Relaxed structures from a DFT study of gaseous RhI4; name: rhodium tetraiodide

They can include metastable forms and fragments. An ion may have rearranged or come apart. Learned potentials proposed many of the starting structures.

The neutral form of RhI4 (4 I and 1 Rh atoms, doublet), relaxed in ωB97X-D3(BJ):
5
pbc="F F F"
Rh -0.209 -0.244 0.126
I 0.98 -2.429 -0.024
I 0.096 0.648 -2.141
I 1.47 1.183 1.207
I -2.337 0.843 0.833

The cation of RhI4 (4 I and 1 Rh atoms, charge +1, triplet), relaxed in ωB97X-D3(BJ):
5
pbc="F F F"
Rh -0.077 0.028 -0.054
I 1.019 -1.476 1.89
I -0.901 1.551 -1.936
I 2.571 0.075 0.43
I -2.611 -0.177 -0.331

The anion of RhI4 (4 I and 1 Rh atoms, charge -1, singlet), relaxed in ωB97X-D3(BJ):
5
pbc="F F F"
Rh -0.328 -0.389 0.196
I 1.261 -2.375 -0.15
I -0.006 0.559 -2.085
I 1.386 1.081 1.249
I -2.314 1.124 0.79
